Relaxed surfaces of KLiCu2Si4O12 (C2/m)

Miller indices refer to the conventional cell with roughly a = 5.3 Å, b = 8.8 Å, c = 9.9 Å, beta = 96.5°. A slab's termination, or an adsorbate's site, needn't be the most stable one. Unless it was free, the lattice is the bulk crystal's, which may come from another functional.

A (001) slab (8 Cu, 4 K, 4 Li, 48 O and 16 Si atoms), relaxed in r2SCAN+U:
80
Lattice="5.3478 0 0 0 8.7796 0 0 0 35.6816" pbc="T T F"
K 0.101 0 8.411
O 1.421 2.157 9.393
O 4.139 2.155 9.396
O 1.421 6.623 9.393
O 4.139 6.624 9.396
O 2.782 0 9.505
O 0.11 4.39 9.509
Si 2.778 1.539 10.074
Si 0.105 2.884 10.069
Si 0.105 5.896 10.069
Si 2.778 7.241 10.074
O 2.794 1.61 11.658
O 0.123 2.799 11.656
O 0.123 5.98 11.656
O 2.794 7.17 11.658
O 0.15 0 11.759
O 2.845 4.39 11.834
Li 2.274 0 12.819
Cu 4.923 1.386 12.788
Cu 2.244 3.002 12.826
Li 4.899 4.39 12.799
Cu 2.244 5.777 12.826
Cu 4.923 7.393 12.788
O 4.325 0 13.789
O 1.661 4.39 13.839
O 1.697 1.589 13.964
O 4.377 2.779 13.956
O 4.377 6.001 13.956
O 1.697 7.191 13.964
Si 4.39 2.865 15.541
Si 4.39 5.915 15.541
Si 1.714 1.52 15.55
Si 1.714 7.26 15.55
O 1.674 0 16.124
O 4.349 4.39 16.1
O 0.386 2.217 16.228
O 3.061 2.174 16.225
O 0.386 6.563 16.228
O 3.061 6.606 16.225
K 1.841 4.39 17.831
K 4.515 0 17.85
O 0.621 2.173 19.453
O 3.294 2.216 19.457
O 0.621 6.607 19.453
O 3.294 6.564 19.457
O 2.007 0 19.582
O 4.681 4.39 19.558
Si 1.965 1.525 20.141
Si 4.642 2.87 20.132
Si 4.642 5.91 20.132
Si 1.965 7.255 20.141
O 1.978 1.611 21.725
O 4.659 2.801 21.717
O 4.659 5.978 21.717
O 1.978 7.169 21.725
O 4.695 0 21.843
O 2.03 4.39 21.893
Li 1.456 0 22.882
Cu 4.111 1.388 22.856
Cu 1.432 3.004 22.893
Li 4.082 4.39 22.862
Cu 1.432 5.776 22.893
Cu 4.111 7.392 22.856
O 3.51 0 23.847
O 0.858 4.39 23.923
O 0.884 1.591 24.025
O 3.561 2.78 24.023
O 3.561 6 24.023
O 0.884 7.189 24.025
Si 0.902 1.506 25.613
Si 3.578 2.851 25.607
Si 3.578 5.929 25.607
Si 0.902 7.273 25.613
O 0.897 0 26.173
O 3.573 4.39 26.177
O 2.216 2.234 26.286
O 4.934 2.233 26.288
O 2.216 6.545 26.286
O 4.934 6.547 26.288
K 0.906 4.39 27.271

A (110) slab (6 Cu, 3 K, 3 Li, 36 O and 12 Si atoms), relaxed in r2SCAN+U with the first 20 atoms held:
60
Lattice="5.3478 0 0 -0.8332 10.0608 0 0 0 27.342" pbc="T T F"
K 2.674 0 12.17
O 0.155 1.726 12.17
O 2.849 4.024 12.17
Li -0.417 5.03 12.17
O 1.666 6.036 12.17
O 4.36 8.335 12.17
Cu 2.257 5.03 13.557
Si 0.116 2.293 13.692
Si 4.398 7.768 13.692
O 0.131 3.878 13.769
O 4.383 6.183 13.769
O 4.119 1.612 14.344
O 0.396 8.449 14.344
O 1.445 1.612 14.385
O 3.07 8.449 14.385
Si 2.79 2.293 15.038
O 2.805 3.878 14.961
O 1.709 6.183 14.961
Si 1.724 7.768 15.038
Cu -0.417 5.03 15.172
O -0.046 4.472 7.608
O 4.561 5.588 7.608
K 0 0 7.672
O 2.825 1.779 7.657
O 1.69 8.282 7.657
Li 2.257 5.03 7.942
Si 2.834 2.252 9.162
Si 1.68 7.809 9.162
O 2.833 3.878 9.334
Cu -0.417 5.03 9.325
O 1.682 6.182 9.334
O 4.182 1.647 9.939
O 0.333 8.414 9.939
O 1.519 1.638 9.983
O 2.995 8.423 9.983
Si 0.165 2.271 10.635
O 0.186 3.873 10.638
O 4.328 6.188 10.638
Si 4.349 7.79 10.635
Cu 2.257 5.03 10.761
K 0 0 16.427
O 2.922 1.675 16.536
O 1.592 8.386 16.536
Li 2.257 5.03 16.65
O 0.287 3.666 17.219
O 4.227 6.395 17.219
Si 3.045 2.292 18.035
Si 1.47 7.769 18.035
O 3.019 3.873 18.08
O 1.496 6.188 18.08
Cu -0.417 5.03 18.401
Si 0.412 2.722 18.584
Si 4.103 7.339 18.584
O 1.679 1.719 18.741
O 4.447 1.741 18.679
O 0.068 8.32 18.679
O 2.836 8.342 18.741
Cu 2.257 5.03 19.56
O 0.477 3.956 19.67
O 4.037 6.105 19.67

A (11-1) slab (12 Cu, 6 K, 6 Li, 72 O and 24 Si atoms), relaxed in r2SCAN+U with the first 44 atoms held:
120
Lattice="10.2801 0 0 -2.7915 10.7743 0 0 0 28.3777" pbc="T T F"
Si -0.161 9.132 12.045
Si 4.979 9.132 12.045
Si 0.152 3.277 12.068
Si 5.292 3.277 12.068
O -0.103 7.632 12.563
O 5.037 7.632 12.563
O -1.481 9.933 12.55
O 3.659 9.933 12.55
O 1.096 10.057 12.557
O 6.236 10.057 12.557
Cu 1.38 6.463 12.73
Cu 6.52 6.463 12.73
O 2.873 5.446 12.888
O 8.013 5.446 12.888
Si 2.379 9.698 13.524
Si 7.519 9.698 13.524
O 0.25 3.177 13.708
O 5.39 3.177 13.708
O 2.306 8.228 14.116
O 7.446 8.228 14.116
K 2.782 1.634 14.189
K 7.922 1.634 14.189
Li -1.184 7.022 14.189
Li 3.956 7.022 14.189
O 0.467 5.816 14.261
O 5.607 5.816 14.261
O 0.174 0.092 14.67
O 5.314 0.092 14.67
Si 0.393 4.345 14.854
Si 5.533 4.345 14.854
O -0.1 8.597 15.49
O 5.04 8.597 15.49
Cu 1.392 7.581 15.647
Cu 6.532 7.581 15.647
O 1.677 3.986 15.82
O 6.817 3.986 15.82
O -0.886 4.111 15.827
O 4.254 4.111 15.827
O 2.876 6.411 15.815
O 8.016 6.411 15.815
Si 2.934 4.912 16.333
Si 8.074 4.912 16.333
Si -2.519 10.766 16.31
Si 2.621 10.766 16.31
O 1.242 7.086 7.501
O 2.669 4.835 7.617
O 0.82 8.306 8.039
O 7.64 5.894 8.126
Cu 2.885 6.588 8.185
O 6.083 8.016 8.429
O 3.393 8.353 8.381
O 0.311 3.705 8.473
Si 1.89 3.838 8.582
Cu 9.021 4.727 8.556
O -1.754 8.451 8.672
Si 7.426 7.257 8.944
O 2.537 2.305 9.058
K 10.173 0.312 9.24
Si 4.698 8.023 9.252
Si -0.295 8.089 9.272
O 7.872 1.301 9.543
O 4.393 6.439 9.629
K 5.571 0.049 9.665
O -0.347 6.571 9.777
Li 6.326 5.129 9.908
O 7.878 4.02 9.952
O 2.386 4.367 10.155
Li 1.133 5.716 10.391
O 4.897 9.127 10.422
O -0.013 9.219 10.408
Si 7.89 2.503 10.538
Si 2.658 2.821 10.623
O 7.315 6.881 10.569
O 2.266 7.01 11.243
Cu -1.423 5.882 11.294
Cu 3.728 5.939 11.353
O 6.549 2.438 11.534
O 3.969 2.467 11.493
O 5.219 4.777 11.495
O 1.427 2.378 11.563
O 9.135 2.414 11.642
O 0.094 4.796 11.603
O 6.709 0.855 16.736
O 9.295 0.831 16.844
O 4.137 0.891 16.815
O 2.678 9.247 16.775
O 1.595 0.802 16.885
O 7.833 9.267 16.883
Cu -0.955 8.104 17.025
O 0.507 7.033 17.134
Cu 4.195 8.161 17.084
Si 2.906 0.448 17.754
Si 7.954 0.766 17.839
O 5.738 7.162 17.809
O 2.786 4.824 17.97
O 8.156 4.916 17.955
Li 1.639 8.327 17.986
O 0.386 9.676 18.223
O 5.175 10.023 18.426
Li 6.727 8.914 18.469
O 3.119 7.472 18.6
K -0.007 3.219 18.713
O -1.62 7.605 18.749
O 7.972 1.968 18.835
K 5.671 2.956 19.137
Si 3.067 5.954 19.106
Si 8.355 6.021 19.126
O 3.027 0.964 19.32
Si 5.627 6.786 19.434
O 4.527 5.592 19.705
Cu 4.032 9.317 19.822
Si 0.883 10.205 19.796
O 6.969 6.027 19.949
O 2.461 10.338 19.904
O -0.621 5.69 19.996
Cu -0.112 7.455 20.192
O 1.953 5.737 20.339
O 5.413 8.149 20.251
O 0.103 9.208 20.761
O 1.53 6.957 20.876

A (023) slab (8 Cu, 4 K, 4 Li, 48 O and 16 Si atoms), relaxed in r2SCAN+U with the first 27 atoms held:
80
Lattice="5.3478 0 0 1.8408 16.5727 0 0 0 26.3474" pbc="T T F"
Si 2.79 9.578 11.407
O 5.193 2.441 11.802
Li 4.931 13.519 11.841
O 4.383 15.489 11.786
O 2.829 8.024 11.88
O 5.479 11.549 11.896
Si 5.231 0.887 12.276
O 2.805 10.602 12.62
O 1.666 14.13 12.641
Cu 2.257 12.416 12.684
O 1.445 6.228 13.11
O 4.119 6.195 13.135
Si 4.398 16.39 13.093
O 3.903 0.749 13.238
O 1.229 0.782 13.213
K 2.674 3.488 13.174
Si 2.79 7.159 13.255
O 5.523 9.42 13.707
Cu 4.931 11.133 13.664
O 4.383 12.948 13.727
Si 5.464 6.09 14.072
O 5.503 4.536 14.545
Li 2.257 10.031 14.506
O 1.709 12.001 14.451
O 4.36 15.525 14.467
O 2.805 8.06 14.561
Si 4.398 13.971 14.941
O 1.547 13.13 7.885
O 4.114 13.143 7.893
K 2.763 10.46 8.115
O 2.728 3.428 8.471
O 3.897 0.08 8.586
Cu 3.433 1.805 8.781
Si 5.508 13.047 8.754
Si 2.831 13.623 8.793
O 5.23 2.396 9.093
Li 0.45 0.48 9.227
O 2.517 6.096 9.195
O 5.495 11.467 9.199
O 2.814 15.157 9.217
Si 2.65 4.581 9.61
O 2.234 1 9.938
O 5.501 14.094 9.948
Cu 4.936 15.978 10.047
O 2.784 12.926 10.305
Si 5.3 3.315 10.416
K 5.429 6.749 10.433
O 1.459 9.697 10.449
O 4.11 9.727 10.429
O 4.028 4.349 10.542
O 1.336 4.168 10.574
Si 5.467 10.634 10.593
Cu 2.262 14.678 10.992
O 7.015 16.419 11.077
O 5.508 7.121 15.266
Cu 4.933 8.871 15.362
O 1.351 2.657 15.817
O 4.035 2.816 15.791
Si 1.718 12.935 15.773
O 5.75 13.88 15.837
Si 5.415 3.668 15.935
O 3.055 13.848 15.857
O 4.379 10.575 15.961
Cu 2.261 7.617 16.322
K 0.079 0.055 16.416
O 3.084 6.004 16.404
O 1.658 9.427 16.366
Si 2.722 2.447 16.752
Li 4.889 6.53 17.128
O 4.355 8.418 17.076
O 1.69 12.009 17.069
O 2.826 0.948 17.227
O 5.477 4.608 17.247
Si 4.341 9.969 17.546
Cu 1.913 5.217 17.59
Si 1.662 10.486 17.588
O 1.436 6.934 17.774
O 2.66 3.617 17.879
O 3.04 10.32 18.431
O 5.637 10.352 18.437

A (10-1) slab (10 Cu, 5 K, 5 Li, 60 O and 20 Si atoms), relaxed in r2SCAN+U with the first 44 atoms held:
100
Lattice="8.7796 0 0 0 11.0273 0 0 0 29.0672" pbc="T T F"
K 4.39 1.095 12.094
Cu 1.387 6.608 12.094
Li 4.39 6.608 12.094
Cu 7.392 6.608 12.094
O 0 10.484 12.659
O 2.216 3.157 12.752
O 6.564 3.157 12.752
Si 1.522 9.983 12.927
Si 7.258 9.983 12.927
O 0 5.933 13.046
O 2.791 5.782 13.066
O 5.989 5.782 13.066
O 4.39 8.379 13.582
O 1.599 8.53 13.562
O 7.181 8.53 13.562
Si 2.868 4.329 13.701
Si 5.912 4.329 13.701
O 2.174 0.127 13.876
O 6.605 0.127 13.876
O 4.39 3.828 13.969
K 0 2.189 14.534
Li 0 7.703 14.534
Cu 3.002 7.703 14.534
Cu 5.777 7.703 14.534
O 4.39 0.551 15.099
O 2.174 4.252 15.192
O 6.605 4.252 15.192
Si 2.868 0.05 15.366
Si 5.912 0.05 15.366
O 1.599 6.876 15.505
O 7.181 6.876 15.505
O 4.39 7.027 15.485
O 0 9.473 16.022
O 2.791 9.625 16.002
O 5.989 9.625 16.002
Si 1.522 5.424 16.141
Si 7.258 5.424 16.141
O 2.216 1.222 16.315
O 6.564 1.222 16.315
O 0 4.922 16.408
K 4.39 3.284 16.973
Cu 1.387 8.798 16.973
Li 4.39 8.798 16.973
Cu 7.392 8.798 16.973
O 0 7.972 7.632
O 1.825 6.15 8.423
O 6.955 6.15 8.423
O 4.39 6.079 8.725
Si 1.187 7.574 8.704
Si 7.593 7.574 8.704
O 2.065 8.889 9.07
O 6.715 8.889 9.07
Li 0 5.205 9.522
Cu 3.026 5.363 9.594
Cu 5.754 5.363 9.594
K 0 0.417 9.76
O 0 7.343 9.935
O 4.39 9.364 10.21
O 2.206 1.959 10.375
O 6.574 1.959 10.375
O 1.589 4.615 10.542
O 7.191 4.615 10.542
Si 2.879 8.896 10.489
Si 5.901 8.896 10.489
O 4.39 4.727 10.601
O 2.766 7.412 11.093
O 6.013 7.412 11.093
Si 1.57 3.123 11.231
Si 7.21 3.123 11.231
O 2.238 10.035 11.467
O 6.541 10.035 11.467
O 0 2.785 11.554
O 0 1.594 17.514
O 2.238 5.371 17.601
O 6.541 5.371 17.601
Si 1.57 1.256 17.836
Si 7.21 1.256 17.836
O 2.766 7.994 17.974
O 6.013 7.994 17.974
O 4.39 10.68 18.466
O 1.589 10.791 18.525
O 7.191 10.791 18.525
Si 2.879 6.51 18.578
Si 5.901 6.51 18.578
O 2.206 2.42 18.692
O 6.574 2.42 18.692
O 4.39 6.042 18.857
O 0 8.064 19.132
K 0 3.962 19.307
Cu 3.026 10.043 19.473
Cu 5.754 10.043 19.473
Li 0 10.201 19.545
O 2.065 6.517 19.997
O 6.715 6.517 19.997
O 4.39 9.328 20.343
Si 1.187 7.832 20.363
Si 7.593 7.832 20.363
O 1.825 9.256 20.644
O 6.955 9.256 20.644
O 0 7.434 21.435

A (101) slab (10 Cu, 5 K, 5 Li, 60 O and 20 Si atoms), relaxed in r2SCAN+U with the first 30 atoms held:
100
Lattice="8.7796 0 0 0 11.8078 0 0 0 27.1586" pbc="T T F"
O 2.174 11.19 11.504
O 6.605 11.19 11.504
O 0 2.789 12.337
Si 2.868 9.915 12.28
Si 5.912 9.915 12.28
O 4.39 10.419 12.544
Si 1.522 3.292 12.6
Si 7.258 3.292 12.6
O 2.216 2.017 13.376
O 6.564 2.017 13.376
O 1.599 4.635 13.443
O 7.181 4.635 13.443
K 0 0 13.579
O 4.39 4.737 13.557
Li 0 5.904 13.579
Cu 3.002 5.904 13.579
Cu 5.777 5.904 13.579
O 4.39 7.071 13.602
O 1.599 7.172 13.716
O 7.181 7.172 13.716
O 2.216 9.791 13.783
O 6.564 9.791 13.783
O 4.39 1.389 14.615
Si 1.522 8.515 14.558
Si 7.258 8.515 14.558
O 0 9.019 14.822
Si 2.868 1.893 14.879
Si 5.912 1.893 14.879
O 2.174 0.617 15.654
O 6.605 0.617 15.654
O 0 5.78 7.509
O 1.723 7.605 8.506
O 7.056 7.605 8.506
Si 1.193 6.129 8.592
Si 7.587 6.129 8.592
O 2.131 4.842 8.849
O 6.648 4.842 8.849
O 4.39 7.743 8.872
Cu 3.023 8.894 8.921
Cu 5.757 8.894 8.921
K 0 2.479 8.958
Li 0 9.055 8.982
O 1.647 10.123 9.068
O 7.132 10.123 9.068
O 4.39 10.028 9.192
O 2.226 0.956 9.346
O 6.554 0.956 9.346
O 0 6.096 9.877
O 4.39 4.207 10.023
Si 1.58 11.465 9.982
Si 7.2 11.465 9.982
Si 2.875 4.671 10.304
Si 5.904 4.671 10.304
O 0 11.757 10.278
K 4.39 1.305 10.844
O 2.185 3.446 11.122
O 6.595 3.446 11.122
O 2.759 6.054 11.104
O 6.021 6.054 11.104
Li 4.39 7.319 11.228
Cu 1.395 7.375 11.173
Cu 7.385 7.375 11.173
O 0 8.51 11.214
O 2.819 8.573 11.411
O 5.96 8.573 11.411
O 2.819 3.235 15.747
O 5.96 3.235 15.747
O 0 3.298 15.944
Li 4.39 4.489 15.931
Cu 1.395 4.433 15.985
Cu 7.385 4.433 15.985
O 2.185 8.362 16.037
O 6.595 8.362 16.037
O 2.759 5.754 16.054
O 6.021 5.754 16.054
K 4.39 10.503 16.315
O 0 0.05 16.88
Si 2.875 7.136 16.854
Si 5.904 7.136 16.854
O 4.39 7.601 17.136
Si 1.58 0.343 17.177
Si 7.2 0.343 17.177
O 0 5.712 17.281
O 2.226 10.852 17.812
O 6.554 10.852 17.812
O 4.39 1.78 17.966
O 1.647 1.685 18.091
O 7.132 1.685 18.091
Li 0 2.753 18.176
Cu 3.023 2.914 18.237
Cu 5.757 2.914 18.237
K 0 9.329 18.201
O 4.39 4.065 18.286
O 2.131 6.966 18.31
O 6.648 6.966 18.31
Si 1.193 5.678 18.566
Si 7.587 5.678 18.566
O 1.723 4.203 18.652
O 7.056 4.203 18.652
O 0 6.028 19.65

A (150) slab (14 Cu, 7 K, 7 Li, 84 O and 28 Si atoms), relaxed in r2SCAN+U with the first 54 atoms held:
140
Lattice="10.0953 0 0 1.1034 14.0285 0 0 0 27.2978" pbc="T T F"
Cu 5.93 12.437 11.624
Si 8.261 7.202 11.79
O 6.682 7.364 11.818
O 8.388 1.656 12.015
Si 2.717 6.622 11.981
Li 5.048 1.374 12.108
O 4.296 6.508 12.1
O 9.049 8.623 12.052
O 6.903 10.268 12.116
O 1.707 1.092 12.201
O 2.15 8.153 12.163
Si 8.482 10.154 12.234
O 4.516 9.411 12.398
Si 2.937 9.574 12.425
Cu 5.268 4.339 12.592
O 8.828 6.079 12.847
O 6.982 13.352 12.783
K 10.978 12.871 12.942
O 1.929 5.635 13.037
O 4.879 12.39 13.1
Cu 5.489 7.375 13.292
Si 7.82 2.14 13.458
O 6.241 2.302 13.485
Si 2.275 1.56 13.649
O 8.608 3.561 13.72
O 9.05 10.622 13.683
O 3.854 1.446 13.768
O 1.708 3.091 13.831
O 6.462 5.206 13.783
Li 5.71 10.34 13.776
Si 8.04 5.092 13.902
O 2.369 10.058 13.869
O 4.075 4.35 14.066
Si 2.496 4.512 14.093
Cu 5.93 13.305 14.259
O 8.387 1.017 14.515
O 6.54 8.29 14.451
K 10.537 7.809 14.609
O 1.487 0.573 14.704
O 4.438 7.328 14.768
Cu 5.048 2.313 14.959
Si 8.482 11.106 15.126
O 6.903 11.269 15.153
Si 2.937 10.527 15.317
Li 5.268 5.278 15.443
O 8.609 5.56 15.35
O 4.516 10.412 15.435
O 9.27 12.527 15.388
O 6.02 0.144 15.451
O 1.928 4.996 15.536
O 2.37 12.058 15.499
Si 7.599 0.03 15.57
O 4.737 13.316 15.733
Si 3.158 13.479 15.761
O 5.731 0.121 7.688
O 6.826 3.12 7.772
O 2.356 6.757 7.911
K 1.128 13.045 7.884
O 5.655 13.632 7.913
O 7.415 6.895 8.04
O 9.086 4.709 8.416
O 4.338 2.714 8.642
Cu 5.507 4.12 8.624
O 9.156 11.692 8.586
Cu 6.157 8.008 8.742
O 2.686 11.205 8.739
Si 7.993 3.519 8.781
K 1.322 8.988 8.913
Si 2.812 5.759 9.023
Li 6.112 11.371 9.032
O 2.26 4.222 9.128
O 4.484 5.583 9.058
Si 8.156 5.927 9.058
Cu 5.128 0.556 9.386
O 6.803 9.497 9.52
O 8.689 2.287 9.561
O 7.116 4.717 9.705
O 2.137 1.829 9.808
Si 3.235 3.085 9.796
O 4.76 8.461 9.754
Si 8.731 12.217 10.007
Si 3.173 11.627 10.168
O 7.134 12.5 10.157
O 8.816 6.67 10.328
O 9.492 13.708 10.286
O 6.323 1.491 10.439
O 4.783 11.551 10.398
O 2.693 13.221 10.449
Si 7.883 1.195 10.547
O 2.253 6.278 10.492
Li 5.236 6.608 10.575
Si 2.373 0.565 10.806
O 3.968 0.386 10.853
Cu 5.7 9.457 10.967
O 3.916 3.44 11.231
O 9.225 11.197 11.215
K 0.417 3.864 11.273
O 2.442 10.701 11.35
Cu 5.51 8.195 15.939
O 8.983 9.933 16.161
O 2.308 9.374 16.322
K 9.892 2.748 16.366
O 6.062 3.258 16.366
Cu 5.776 11.193 16.624
Li 4.774 0.564 16.738
O 6.439 6.271 16.65
Si 8.012 6.032 16.778
O 7.971 0.619 17.04
Si 2.325 5.431 17.041
O 3.883 5.114 17.078
O 8.765 7.418 17.145
O 6.635 9.091 17.094
O 2.58 13.98 17.21
O 1.885 6.96 17.336
Si 8.241 9.005 17.344
O 4.36 7.816 17.441
O 8.16 4.616 17.621
Si 2.752 8.366 17.559
O 3.174 1.969 17.655
O 6.946 12.037 17.716
Si 6.742 3.737 17.758
O 1.605 4.326 18.04
Cu 5.062 6.159 18.007
O 4.71 11.475 18.087
Si 2.232 0.726 18.4
O 5.601 0.507 18.514
Si 7.273 0.788 18.539
Cu 5.672 12.927 18.574
O 7.125 2.448 18.714
O 5.782 4.682 18.706
Si 2.397 3.095 18.751
O 8.649 9.536 18.775
O 2.695 9.114 18.934
O 1.299 1.887 19.106
Li 4.279 9.971 19.137
Cu 4.751 2.078 19.239
K 10.082 11.576 19.214
O 4.255 13.862 19.339
O 9.128 13.977 19.608
O 3.52 3.362 19.835

A (201) slab (10 Cu, 5 K, 5 Li, 60 O and 20 Si atoms), relaxed in r2SCAN+U with the first 37 atoms held:
100
Lattice="8.7796 0 0 4.3898 10.6546 0 0 0 28.1845" pbc="T T F"
K 0 0 12.2
O 6.605 8.728 12.83
O 10.954 8.728 12.83
O 4.39 1.579 12.914
Si 2.868 2.127 13.064
Si 5.912 2.127 13.064
O 8.78 6.032 13.235
O 2.791 6.156 13.324
O 5.989 6.156 13.324
Li 4.39 4.887 13.462
Cu 7.392 4.887 13.462
Cu 10.167 4.887 13.462
O 2.791 3.619 13.6
O 5.989 3.619 13.6
O 8.78 3.743 13.69
Si 5.912 7.648 13.86
Si 11.647 7.648 13.86
O 4.39 8.196 14.01
O 2.174 1.047 14.095
O 6.605 1.047 14.095
K 8.78 9.774 14.725
O 8.78 0.698 15.439
O 6.564 7.847 15.355
O 10.995 7.847 15.355
Si 1.522 1.247 15.589
Si 7.258 1.247 15.589
O 4.39 5.152 15.76
O 7.181 5.275 15.849
O 10.379 5.275 15.849
Cu 3.002 4.007 15.987
Cu 5.777 4.007 15.987
Li 8.78 4.007 15.987
O 1.599 2.739 16.125
O 7.181 2.739 16.125
O 4.39 2.862 16.215
Si 7.258 6.767 16.385
Si 10.302 6.767 16.385
O 4.401 3.241 7.512
Li 4.653 6.745 7.492
O 2.52 5.116 7.55
O 6.916 10.464 7.843
O 6.087 5.358 7.868
Cu 10.19 6.509 8.012
O 8.77 5.443 8.077
Cu 7.468 6.64 8.114
O 11.682 7.661 8.098
O 6.133 7.901 8.135
K 4.99 0.186 8.215
O 8.894 7.747 8.185
Si 3.115 3.882 8.331
Si 5.491 4.026 8.484
Si 6.109 9.436 8.709
O 4.474 9.621 8.883
O 2.196 2.779 9.051
O 6.428 2.872 9.118
Si 3.487 8.444 9.369
O 4.2 4.47 9.547
O 11.192 9.312 10.276
O 6.51 9.58 10.325
O 8.729 2.582 10.362
O 4.165 7.254 10.409
Si 1.502 2.986 10.512
Si 7.203 3.074 10.553
Cu 2.895 5.879 10.643
Cu 5.768 6.146 10.748
O 10.19 7.007 10.849
O 7.37 7.136 10.787
O 10.438 4.512 10.99
O 6.997 4.595 10.999
Li 8.706 5.784 11.123
Si 7.31 8.63 11.343
Si 10.266 8.524 11.364
O 8.821 9.225 11.499
O 2.128 1.954 11.615
O 6.615 1.967 11.607
O 2.254 0.198 16.582
O 6.53 0.193 16.583
O 8.795 7.282 16.618
K 4.43 9.08 17.718
O 6.503 6.895 17.803
O 11.153 6.87 17.806
O 8.778 10.537 17.933
Si 5.969 0.222 18.149
Si 2.817 0.253 18.143
O 8.789 4.128 18.409
Li 4.456 2.845 18.498
Si 3.254 5.75 18.517
O 8.774 1.838 18.639
Cu 1.378 2.978 18.586
Cu 7.395 2.998 18.596
O 6.046 4.313 18.576
O 2.758 1.762 18.733
O 2.799 4.285 18.676
O 6.055 1.729 18.754
O 11 9.715 19.014
O 6.52 9.806 19.045
Si 6.172 5.867 19.06
O 4.527 6.31 19.234
K 8.554 8.34 19.923
O 7.057 6.212 20.303

A (111) slab (6 Cu, 3 K, 3 Li, 36 O and 12 Si atoms), relaxed in r2SCAN+U with the first 20 atoms held:
60
Lattice="5.1401 0 0 1.9247 11.3616 0 0 0 27.2609" pbc="T T F"
Si 5.11 3.413 11.824
Cu 6.097 6.406 12.011
O 1.253 2.451 12.193
O 3.83 2.528 12.291
O 5.183 4.83 12.537
O 4.456 9.982 12.554
O 4.613 7.305 12.779
Si 2.51 2.677 13.227
K 0 0 13.394
Li 3.532 5.681 13.394
Si 4.555 8.684 13.562
O 2.452 4.057 14.01
O 2.608 1.38 14.234
O 1.882 6.532 14.252
O 3.235 8.834 14.497
O 5.812 8.911 14.595
Cu 0.968 4.955 14.777
Si 1.955 7.949 14.964
O 5.231 3.494 15.396
O 4.616 5.745 15.437
O 2.124 7.066 8.161
O 0.982 4.696 8.291
O 3.489 4.675 8.315
Cu 3.079 8.637 8.571
O 5.077 1.051 8.716
K 2.415 2.024 8.68
Si 2.229 5.612 8.768
O 6.698 9.72 8.781
Si 4.814 4.834 9.22
Li 5.931 8.069 9.531
Si 6.757 11.131 9.579
O 4.836 6.316 9.899
O 4.935 3.589 10.239
O 4.222 8.838 10.166
O 5.303 11.25 10.399
O 2.323 5.629 10.481
Cu 3.381 7.172 10.725
O 2.722 10.954 10.833
Si 4.172 10.26 10.97
O 1.877 7.887 11.459
Si 2.944 1.211 15.833
O 4.37 0.459 15.965
Cu 3.722 4.235 16.008
O 1.802 0.255 16.456
O 2.941 2.645 16.599
O 2.046 7.797 16.58
O 2.285 5.104 16.918
Si 0.329 0.333 17.23
Li 1.225 3.287 17.208
Si 2.27 6.56 17.552
O 0.363 1.794 17.945
O 2.025 10.437 18.125
K 4.664 9.751 18.268
O 3.634 6.82 18.445
Si 4.857 5.811 18.463
O 4.832 4.291 18.604
O 6.19 6.637 18.657
Cu 4.105 2.54 18.829
O 3 1.334 19.597
O 2.608 2.592 19.873

A (111) slab (6 Cu, 3 K, 3 Li, 36 O and 12 Si atoms), relaxed in r2SCAN+U with the first 20 atoms held:
60
Lattice="5.1401 0 0 1.9247 11.3616 0 0 0 27.2609" pbc="T T F"
Si 5.11 3.413 11.824
Cu 6.097 6.406 12.011
O 1.253 2.451 12.193
O 3.83 2.528 12.291
O 5.183 4.83 12.537
O 4.456 9.982 12.554
O 4.613 7.305 12.779
Si 2.51 2.677 13.227
K 0 0 13.394
Li 3.532 5.681 13.394
Si 4.555 8.684 13.562
O 2.452 4.057 14.01
O 2.608 1.38 14.234
O 1.882 6.532 14.252
O 3.235 8.834 14.497
O 5.812 8.911 14.595
Cu 0.968 4.955 14.777
Si 1.955 7.949 14.964
O 5.231 3.494 15.396
O 4.616 5.745 15.437
O 2.118 7.065 8.16
O 0.985 4.69 8.292
O 3.493 4.678 8.31
Cu 3.083 8.629 8.573
O 5.075 1.048 8.709
K 2.415 2.027 8.692
Si 2.23 5.611 8.766
O 6.71 9.72 8.781
Si 4.815 4.833 9.219
Li 5.937 8.064 9.537
Si 6.764 11.131 9.58
O 4.839 6.314 9.899
O 4.933 3.586 10.238
O 4.231 8.839 10.165
O 5.315 11.248 10.405
O 2.327 5.627 10.478
Cu 3.385 7.169 10.725
O 2.735 10.961 10.827
Si 4.18 10.259 10.969
O 1.881 7.887 11.45
Si 2.94 1.208 15.834
O 4.364 0.452 15.967
Cu 3.716 4.232 16.005
O 1.796 0.248 16.449
O 2.938 2.637 16.605
O 2.045 7.798 16.58
O 2.273 5.1 16.913
Si 0.327 0.325 17.229
Li 1.212 3.284 17.181
Si 2.258 6.554 17.547
O 0.366 1.787 17.945
O 2.024 10.428 18.123
K 4.669 9.693 18.189
Si 4.845 5.8 18.442
O 3.621 6.807 18.442
O 4.829 4.28 18.6
O 6.173 6.633 18.643
Cu 4.101 2.533 18.815
O 3.001 1.325 19.591
O 2.606 2.574 19.867
